Relaxed surfaces of Mo5B5Sb (Cmmm)

Miller indices refer to the conventional cell with roughly a = 3.1 Å, b = 52.9 Å, c = 3.1 Å. A slab's termination, or an adsorbate's site, needn't be the most stable one. Unless it was free, the lattice is the bulk crystal's, which may come from another functional.

A (010) slab (10 B, 10 Mo and 2 Sb atoms), relaxed in r2SCAN:
22
Lattice="3.1151 0 0 0 3.132 0 0 0 37.8309" pbc="T T F"
Sb 0 0 7.293
Mo 1.558 1.566 9.227
B 0 0 9.984
B 1.558 0 10.946
Mo 0 1.566 11.684
Mo 1.558 0 13.46
B 0 1.566 14.174
B 0 0 15.199
Mo 1.558 1.566 15.901
Mo 0 0 17.699
B 1.558 1.566 18.403
B 0 1.566 19.428
Mo 1.558 0 20.132
Mo 0 1.566 21.93
B 1.558 0 22.632
B 1.558 1.566 23.657
Mo 0 0 24.371
Mo 1.558 1.566 26.147
B 0 0 26.885
B 1.558 0 27.847
Mo 0 1.566 28.604
Sb 1.558 0 30.538

A (010) slab with O added as an adsorbate (40 B, 40 Mo, 1 O and 8 Sb atoms), relaxed in r2SCAN with the first 76 atoms held:
89
Lattice="0 6.2641 0 -6.2303 -3.132 0 0 0 37.8309" pbc="T T F"
Sb -3.115 0 6.043
Sb 0 0 6.043
Sb -3.115 3.132 6.043
Sb 0 3.132 6.043
Mo -4.673 -1.566 7.977
Mo -4.673 1.566 7.977
Mo -1.558 1.566 7.977
Mo -1.558 4.698 7.977
B -3.115 0 8.734
B 0 0 8.734
B -3.115 3.132 8.734
B 0 3.132 8.734
B -4.673 0 9.696
B -1.558 0 9.696
B -4.673 3.132 9.696
B -1.558 3.132 9.696
Mo -3.115 -1.566 10.434
Mo -3.115 1.566 10.434
Mo 0 1.566 10.434
Mo 0 4.698 10.434
Mo -4.673 0 12.21
Mo -1.558 0 12.21
Mo -4.673 3.132 12.21
Mo -1.558 3.132 12.21
B -3.115 -1.566 12.924
B -3.115 1.566 12.924
B 0 1.566 12.924
B 0 4.698 12.924
B -3.115 0 13.949
B 0 0 13.949
B -3.115 3.132 13.949
B 0 3.132 13.949
Mo -4.673 -1.566 14.651
Mo -4.673 1.566 14.651
Mo -1.558 1.566 14.651
Mo -1.558 4.698 14.651
Mo -3.115 0 16.449
Mo 0 0 16.449
Mo -3.115 3.132 16.449
Mo 0 3.132 16.449
B -4.673 -1.566 17.153
B -4.673 1.566 17.153
B -1.558 1.566 17.153
B -1.558 4.698 17.153
B -3.115 -1.566 18.178
B -3.115 1.566 18.178
B 0 1.566 18.178
B 0 4.698 18.178
Mo -4.673 0 18.882
Mo -1.558 0 18.882
Mo -4.673 3.132 18.882
Mo -1.558 3.132 18.882
Mo -3.115 -1.566 20.68
Mo -3.115 1.566 20.68
Mo 0 1.566 20.68
Mo 0 4.698 20.68
B -4.673 0 21.382
B -1.558 0 21.382
B -4.673 3.132 21.382
B -1.558 3.132 21.382
B -4.673 -1.566 22.407
B -4.673 1.566 22.407
B -1.558 1.566 22.407
B -1.558 4.698 22.407
Mo -3.115 0 23.121
Mo 0 0 23.121
Mo -3.115 3.132 23.121
Mo 0 3.132 23.121
Mo -4.673 -1.566 24.897
Mo -4.673 1.566 24.897
Mo -1.558 1.566 24.897
Mo -1.558 4.698 24.897
B -3.115 0 25.635
B 0 0 25.635
B -3.115 3.132 25.635
B 0 3.132 25.635
B -4.671 0 26.595
B -1.558 0 26.647
B -4.674 3.132 26.595
B -1.558 3.132 26.645
Mo -3.11 -1.562 27.346
Mo -3.11 1.562 27.346
Mo -0.005 1.562 27.346
Mo -0.005 4.702 27.346
Sb -4.626 0 29.246
Sb -4.72 3.132 29.246
Sb -1.559 1.658 29.668
Sb -1.556 4.604 29.667
O -1.558 -0.002 30.736

A (010) slab with O added as an adsorbate (40 B, 40 Mo, 1 O and 8 Sb atoms), relaxed in r2SCAN with the first 76 atoms held:
89
Lattice="0 6.2641 0 -6.2303 -3.132 0 0 0 37.8309" pbc="T T F"
Sb -3.115 0 6.043
Sb 0 0 6.043
Sb -3.115 3.132 6.043
Sb 0 3.132 6.043
Mo -4.673 -1.566 7.977
Mo -4.673 1.566 7.977
Mo -1.558 1.566 7.977
Mo -1.558 4.698 7.977
B -3.115 0 8.734
B 0 0 8.734
B -3.115 3.132 8.734
B 0 3.132 8.734
B -4.673 0 9.696
B -1.558 0 9.696
B -4.673 3.132 9.696
B -1.558 3.132 9.696
Mo -3.115 -1.566 10.434
Mo -3.115 1.566 10.434
Mo 0 1.566 10.434
Mo 0 4.698 10.434
Mo -4.673 0 12.21
Mo -1.558 0 12.21
Mo -4.673 3.132 12.21
Mo -1.558 3.132 12.21
B -3.115 -1.566 12.924
B -3.115 1.566 12.924
B 0 1.566 12.924
B 0 4.698 12.924
B -3.115 0 13.949
B 0 0 13.949
B -3.115 3.132 13.949
B 0 3.132 13.949
Mo -4.673 -1.566 14.651
Mo -4.673 1.566 14.651
Mo -1.558 1.566 14.651
Mo -1.558 4.698 14.651
Mo -3.115 0 16.449
Mo 0 0 16.449
Mo -3.115 3.132 16.449
Mo 0 3.132 16.449
B -4.673 -1.566 17.153
B -4.673 1.566 17.153
B -1.558 1.566 17.153
B -1.558 4.698 17.153
B -3.115 -1.566 18.178
B -3.115 1.566 18.178
B 0 1.566 18.178
B 0 4.698 18.178
Mo -4.673 0 18.882
Mo -1.558 0 18.882
Mo -4.673 3.132 18.882
Mo -1.558 3.132 18.882
Mo -3.115 -1.566 20.68
Mo -3.115 1.566 20.68
Mo 0 1.566 20.68
Mo 0 4.698 20.68
B -4.673 0 21.382
B -1.558 0 21.382
B -4.673 3.132 21.382
B -1.558 3.132 21.382
B -4.673 -1.566 22.407
B -4.673 1.566 22.407
B -1.558 1.566 22.407
B -1.558 4.698 22.407
Mo -3.115 0 23.121
Mo 0 0 23.121
Mo -3.115 3.132 23.121
Mo 0 3.132 23.121
Mo -4.673 -1.566 24.897
Mo -4.673 1.566 24.897
Mo -1.558 1.566 24.897
Mo -1.558 4.698 24.897
B -3.115 0 25.635
B 0 0 25.635
B -3.115 3.132 25.635
B 0 3.132 25.635
B -4.675 0.011 26.604
B -1.555 0.011 26.604
B -4.675 3.121 26.604
B -1.555 3.121 26.604
Mo -3.115 4.697 27.304
Mo -6.184 -1.565 27.364
Mo -3.115 1.565 27.409
Mo -0.046 4.699 27.364
Sb -4.739 0.063 29.341
Sb -1.492 0.063 29.341
Sb -4.739 3.068 29.334
Sb -1.491 3.068 29.334
O -3.115 -1.551 29.534

A (010) slab with O added as an adsorbate (40 B, 40 Mo, 1 O and 8 Sb atoms), relaxed in r2SCAN with the first 76 atoms held:
89
Lattice="0 6.2641 0 -6.2303 -3.132 0 0 0 37.8309" pbc="T T F"
Sb -3.115 0 6.043
Sb 0 0 6.043
Sb -3.115 3.132 6.043
Sb 0 3.132 6.043
Mo -4.673 -1.566 7.977
Mo -4.673 1.566 7.977
Mo -1.558 1.566 7.977
Mo -1.558 4.698 7.977
B -3.115 0 8.734
B 0 0 8.734
B -3.115 3.132 8.734
B 0 3.132 8.734
B -4.673 0 9.696
B -1.558 0 9.696
B -4.673 3.132 9.696
B -1.558 3.132 9.696
Mo -3.115 -1.566 10.434
Mo -3.115 1.566 10.434
Mo 0 1.566 10.434
Mo 0 4.698 10.434
Mo -4.673 0 12.21
Mo -1.558 0 12.21
Mo -4.673 3.132 12.21
Mo -1.558 3.132 12.21
B -3.115 -1.566 12.924
B -3.115 1.566 12.924
B 0 1.566 12.924
B 0 4.698 12.924
B -3.115 0 13.949
B 0 0 13.949
B -3.115 3.132 13.949
B 0 3.132 13.949
Mo -4.673 -1.566 14.651
Mo -4.673 1.566 14.651
Mo -1.558 1.566 14.651
Mo -1.558 4.698 14.651
Mo -3.115 0 16.449
Mo 0 0 16.449
Mo -3.115 3.132 16.449
Mo 0 3.132 16.449
B -4.673 -1.566 17.153
B -4.673 1.566 17.153
B -1.558 1.566 17.153
B -1.558 4.698 17.153
B -3.115 -1.566 18.178
B -3.115 1.566 18.178
B 0 1.566 18.178
B 0 4.698 18.178
Mo -4.673 0 18.882
Mo -1.558 0 18.882
Mo -4.673 3.132 18.882
Mo -1.558 3.132 18.882
Mo -3.115 -1.566 20.68
Mo -3.115 1.566 20.68
Mo 0 1.566 20.68
Mo 0 4.698 20.68
B -4.673 0 21.382
B -1.558 0 21.382
B -4.673 3.132 21.382
B -1.558 3.132 21.382
B -4.673 -1.566 22.407
B -4.673 1.566 22.407
B -1.558 1.566 22.407
B -1.558 4.698 22.407
Mo -3.115 0 23.121
Mo 0 0 23.121
Mo -3.115 3.132 23.121
Mo 0 3.132 23.121
Mo -4.673 -1.566 24.897
Mo -4.673 1.566 24.897
Mo -1.558 1.566 24.897
Mo -1.558 4.698 24.897
B -3.115 0 25.635
B 0 0 25.635
B -3.115 3.132 25.635
B 0 3.132 25.635
B -4.673 3.132 26.546
B -4.673 0 26.606
B -1.549 0 26.606
B -1.566 3.132 26.606
Mo -3.115 -1.56 27.365
Mo -6.229 1.56 27.364
Mo -3.117 1.56 27.364
Mo 0 1.572 27.365
Sb -4.673 3.151 29.121
Sb -1.6 -0.005 29.335
Sb -1.515 3.127 29.335
Sb -4.673 0.024 29.378
O -4.673 3.085 30.962

A (010) slab (40 B, 40 Mo and 8 Sb atoms), relaxed in r2SCAN with the first 76 atoms held:
88
Lattice="0 6.2641 0 -6.2303 -3.132 0 0 0 37.8309" pbc="T T F"
Sb -3.115 0 6.043
Sb 0 0 6.043
Sb -3.115 3.132 6.043
Sb 0 3.132 6.043
Mo -4.673 -1.566 7.977
Mo -4.673 1.566 7.977
Mo -1.558 1.566 7.977
Mo -1.558 4.698 7.977
B -3.115 0 8.734
B 0 0 8.734
B -3.115 3.132 8.734
B 0 3.132 8.734
B -4.673 0 9.696
B -1.558 0 9.696
B -4.673 3.132 9.696
B -1.558 3.132 9.696
Mo -3.115 -1.566 10.434
Mo -3.115 1.566 10.434
Mo 0 1.566 10.434
Mo 0 4.698 10.434
Mo -4.673 0 12.21
Mo -1.558 0 12.21
Mo -4.673 3.132 12.21
Mo -1.558 3.132 12.21
B -3.115 -1.566 12.924
B -3.115 1.566 12.924
B 0 1.566 12.924
B 0 4.698 12.924
B -3.115 0 13.949
B 0 0 13.949
B -3.115 3.132 13.949
B 0 3.132 13.949
Mo -4.673 -1.566 14.651
Mo -4.673 1.566 14.651
Mo -1.558 1.566 14.651
Mo -1.558 4.698 14.651
Mo -3.115 0 16.449
Mo 0 0 16.449
Mo -3.115 3.132 16.449
Mo 0 3.132 16.449
B -4.673 -1.566 17.153
B -4.673 1.566 17.153
B -1.558 1.566 17.153
B -1.558 4.698 17.153
B -3.115 -1.566 18.178
B -3.115 1.566 18.178
B 0 1.566 18.178
B 0 4.698 18.178
Mo -4.673 0 18.882
Mo -1.558 0 18.882
Mo -4.673 3.132 18.882
Mo -1.558 3.132 18.882
Mo -3.115 -1.566 20.68
Mo -3.115 1.566 20.68
Mo 0 1.566 20.68
Mo 0 4.698 20.68
B -4.673 0 21.382
B -1.558 0 21.382
B -4.673 3.132 21.382
B -1.558 3.132 21.382
B -4.673 -1.566 22.407
B -4.673 1.566 22.407
B -1.558 1.566 22.407
B -1.558 4.698 22.407
Mo -3.115 0 23.121
Mo 0 0 23.121
Mo -3.115 3.132 23.121
Mo 0 3.132 23.121
Mo -4.673 -1.566 24.897
Mo -4.673 1.566 24.897
Mo -1.558 1.566 24.897
Mo -1.558 4.698 24.897
B -3.115 0 25.635
B 0 0 25.635
B -3.115 3.132 25.635
B 0 3.132 25.635
B -4.674 0 26.601
B -4.672 3.132 26.601
B -1.558 0 26.652
B -1.558 3.132 26.654
Mo -3.1 1.566 27.343
Mo -0.015 1.566 27.343
Mo -3.1 4.698 27.343
Mo -0.015 4.698 27.343
Sb -4.668 0.002 29.245
Sb -4.678 3.134 29.245
Sb -1.558 1.568 29.716
Sb -1.558 4.697 29.716

A (010) slab (40 B, 40 Mo and 8 Sb atoms), relaxed in HSE06+D4 with the first 76 atoms held:
88
Lattice="0 6.2641 0 -6.2303 -3.132 0 0 0 37.8309" pbc="T T F"
Sb -3.115 0 6.043
Sb 0 0 6.043
Sb -3.115 3.132 6.043
Sb 0 3.132 6.043
Mo -4.673 -1.566 7.977
Mo -4.673 1.566 7.977
Mo -1.558 1.566 7.977
Mo -1.558 4.698 7.977
B -3.115 0 8.734
B 0 0 8.734
B -3.115 3.132 8.734
B 0 3.132 8.734
B -4.673 0 9.696
B -1.558 0 9.696
B -4.673 3.132 9.696
B -1.558 3.132 9.696
Mo -3.115 -1.566 10.434
Mo -3.115 1.566 10.434
Mo 0 1.566 10.434
Mo 0 4.698 10.434
Mo -4.673 0 12.21
Mo -1.558 0 12.21
Mo -4.673 3.132 12.21
Mo -1.558 3.132 12.21
B -3.115 -1.566 12.924
B -3.115 1.566 12.924
B 0 1.566 12.924
B 0 4.698 12.924
B -3.115 0 13.949
B 0 0 13.949
B -3.115 3.132 13.949
B 0 3.132 13.949
Mo -4.673 -1.566 14.651
Mo -4.673 1.566 14.651
Mo -1.558 1.566 14.651
Mo -1.558 4.698 14.651
Mo -3.115 0 16.449
Mo 0 0 16.449
Mo -3.115 3.132 16.449
Mo 0 3.132 16.449
B -4.673 -1.566 17.153
B -4.673 1.566 17.153
B -1.558 1.566 17.153
B -1.558 4.698 17.153
B -3.115 -1.566 18.178
B -3.115 1.566 18.178
B 0 1.566 18.178
B 0 4.698 18.178
Mo -4.673 0 18.882
Mo -1.558 0 18.882
Mo -4.673 3.132 18.882
Mo -1.558 3.132 18.882
Mo -3.115 -1.566 20.68
Mo -3.115 1.566 20.68
Mo 0 1.566 20.68
Mo 0 4.698 20.68
B -4.673 0 21.382
B -1.558 0 21.382
B -4.673 3.132 21.382
B -1.558 3.132 21.382
B -4.673 -1.566 22.407
B -4.673 1.566 22.407
B -1.558 1.566 22.407
B -1.558 4.698 22.407
Mo -3.115 0 23.121
Mo 0 0 23.121
Mo -3.115 3.132 23.121
Mo 0 3.132 23.121
Mo -4.673 -1.566 24.897
Mo -4.673 1.566 24.897
Mo -1.558 1.566 24.897
Mo -1.558 4.698 24.897
B -3.115 0 25.635
B 0 0 25.635
B -3.115 3.132 25.635
B 0 3.132 25.635
B -4.673 -0.001 26.581
B -1.558 0 26.634
B -4.673 3.131 26.581
B -1.558 3.132 26.634
Mo -3.096 1.566 27.292
Mo -0.02 1.566 27.292
Mo -3.095 4.698 27.292
Mo -0.02 4.698 27.292
Sb -4.672 0.001 29.155
Sb -4.673 3.133 29.155
Sb -1.558 1.566 29.622
Sb -1.558 4.697 29.622

A (010) slab with O added as an adsorbate (40 B, 40 Mo, 1 O and 8 Sb atoms), relaxed in HSE06+D4 with the first 76 atoms held:
89
Lattice="0 6.2641 0 -6.2303 -3.132 0 0 0 37.8309" pbc="T T F"
Sb -3.115 0 6.043
Sb 0 0 6.043
Sb -3.115 3.132 6.043
Sb 0 3.132 6.043
Mo -4.673 -1.566 7.977
Mo -4.673 1.566 7.977
Mo -1.558 1.566 7.977
Mo -1.558 4.698 7.977
B -3.115 0 8.734
B 0 0 8.734
B -3.115 3.132 8.734
B 0 3.132 8.734
B -4.673 0 9.696
B -1.558 0 9.696
B -4.673 3.132 9.696
B -1.558 3.132 9.696
Mo -3.115 -1.566 10.434
Mo -3.115 1.566 10.434
Mo 0 1.566 10.434
Mo 0 4.698 10.434
Mo -4.673 0 12.21
Mo -1.558 0 12.21
Mo -4.673 3.132 12.21
Mo -1.558 3.132 12.21
B -3.115 -1.566 12.924
B -3.115 1.566 12.924
B 0 1.566 12.924
B 0 4.698 12.924
B -3.115 0 13.949
B 0 0 13.949
B -3.115 3.132 13.949
B 0 3.132 13.949
Mo -4.673 -1.566 14.651
Mo -4.673 1.566 14.651
Mo -1.558 1.566 14.651
Mo -1.558 4.698 14.651
Mo -3.115 0 16.449
Mo 0 0 16.449
Mo -3.115 3.132 16.449
Mo 0 3.132 16.449
B -4.673 -1.566 17.153
B -4.673 1.566 17.153
B -1.558 1.566 17.153
B -1.558 4.698 17.153
B -3.115 -1.566 18.178
B -3.115 1.566 18.178
B 0 1.566 18.178
B 0 4.698 18.178
Mo -4.673 0 18.882
Mo -1.558 0 18.882
Mo -4.673 3.132 18.882
Mo -1.558 3.132 18.882
Mo -3.115 -1.566 20.68
Mo -3.115 1.566 20.68
Mo 0 1.566 20.68
Mo 0 4.698 20.68
B -4.673 0 21.382
B -1.558 0 21.382
B -4.673 3.132 21.382
B -1.558 3.132 21.382
B -4.673 -1.566 22.407
B -4.673 1.566 22.407
B -1.558 1.566 22.407
B -1.558 4.698 22.407
Mo -3.115 0 23.121
Mo 0 0 23.121
Mo -3.115 3.132 23.121
Mo 0 3.132 23.121
Mo -4.673 -1.566 24.897
Mo -4.673 1.566 24.897
Mo -1.558 1.566 24.897
Mo -1.558 4.698 24.897
B -3.115 0 25.635
B 0 0 25.635
B -3.115 3.132 25.635
B 0 3.132 25.635
B -4.67 0 26.575
B -1.558 0 26.632
B -4.675 3.132 26.575
B -1.558 3.132 26.627
Mo -3.108 -1.562 27.3
Mo -3.108 1.562 27.298
Mo -0.008 1.562 27.296
Mo -0.009 4.702 27.298
Sb -4.624 0.001 29.155
Sb -4.723 3.133 29.154
Sb -1.56 1.655 29.557
Sb -1.56 4.608 29.564
O -1.559 0.002 30.622
